Relaxed point defects in Ni2AlGa (Fm-3m)

Each is one defect in a periodic cell, named by the atoms that it adds and removes. Nearby atoms may have rearranged, and its site needn't be the most stable one. Unless it was free, the lattice is the bulk crystal's, which may come from another functional.

One interstitial H atom (Al4Ga4HNi8), relaxed in r2SCAN with the lattice free:
17
Lattice="-0.0148 0 -5.7432 5.7432 0 0.0148 0 -5.8319 0" pbc="T T T"
Ga -0.014 -2.919 -5.647
Al 2.888 -2.919 -5.639
Al -0.014 -0.003 -5.647
Ga 2.924 -0.003 -5.603
Ni 1.44 -4.402 -4.222
Ni 4.312 -4.345 -4.215
Ni 4.312 -1.493 -4.215
Ni 1.44 -1.437 -4.222
Al -0.007 -2.919 -2.805
Ga 2.895 -2.919 -2.798
Al 2.895 -0.003 -2.798
Ga 5.7 -0.003 -2.827
Ni 1.448 -4.265 -1.351
Ni 1.448 -1.573 -1.351
H 1.448 -0.003 -1.351
Ni 4.319 -4.402 -1.343
Ni 4.319 -1.437 -1.343
